Computed properties of NbTi3P2 (I4mm)

NbTi3P2 was modelled from HfTi3P2 (I4mm; itself a constructed crystal) by replacing Hf by Nb.

How was it computed?
r2SCAN: meta-GGA DFT (our DFT code), gave the structure
PBEsol: plane-wave DFT (our DFT code), relaxed for itself
PET-OMat-S: machine-learned potential, relaxed for itself
MS-PBEl: meta-GGA DFT (VASP), relaxed for itself

Computing times, on virtual CPUs of a shared Intel Xeon server
Method | k-points | One run
r2SCAN (our DFT code) | 10×10×10 | 89 s on 1 CPU
PBEsol (our DFT code) | 10×10×10 | 64 s on 1 CPU
MS-PBEl (VASP) | 10×10×10 | not given
r2SCAN+SOC (our DFT code) | 10×10×10 | 2.1 min on 2 CPUs
PET-OMat-S | n/a | under 1 s on 1 CPU
One run is the wall time to compute the 6-atom cell from scratch, at fixed geometry with those k-points, plus any analysis of its bands, orbitals and charges, which differs between methods.

The formation energy's elemental references include orthorhombic P. MS-PBEl is a meta-GGA “made simple”, meant for molecules on metals. The density of states is a broadened average over interpolated bands, and can be 20% or more from the value at the Fermi level itself. A review of the runs doubts the density of states, as the average over energy may be far from the value at the Fermi level itself, and can even change the other way.

Where are the atoms?
Tetragonal, I4mm (No. 107), with a = 3.603 Å, c = 13.736 Å
P 2a (0, 0, 0.4539), 2a (0, 0, 0.1824)
Ti 2a (0, 0, 0.6392), 4b (0, 1/2, 0.3177)
Nb 2a (0, 0, 0.9967)

What does the calculation predict?
Property | r2SCAN | PBEsol | PET-OMat-S | MS-PBEl
Formation energy (eV/atom) | −1.073 | −1.075 | −0.988 | −0.979
Volume per atom (Å³) | 14.86 | 14.48 | 14.96 | 14.93
Bulk modulus (GPa) | 174 | 180 | 161 | n/a
Density of states at E_F (states/eV per atom) | 0.57 | 0.65 | n/a | 0.57
Shear modulus (GPa) | 95 | 95 | 90 | n/a
Debye temperature from elasticity (K) | 557 | 555 | 541 | n/a
Highest phonon at Γ (cm⁻¹) | n/a | 410 | 400 | n/a

It has no band gap in r2SCAN, and the states at the Fermi level are mainly Ti d.

What is known of its stability?
At 0 K, PBEsol finds no imaginary vibration at the zone centre.